Relaxed crystal structures

AgVO3 (C2/c), relaxed in PBEsol:
{"group": "C2/c", "cell": {"a": 10.929, "b": 9.897, "c": 5.763, "beta": 113.23}, "sites": [["Ag", "4e", 0, 0.275, 0.25], ["Ag", "4e", 0, 0.5814, 0.25], ["V", "8f", 0.1804, 0.0844, 0.7356], ["O", "8f", 0.1532, 0.4165, 0.1418], ["O", "8f", 0.1293, 0.0328, -0.0207], ["O", "8f", 0.1259, 0.2402, 0.6388]]}
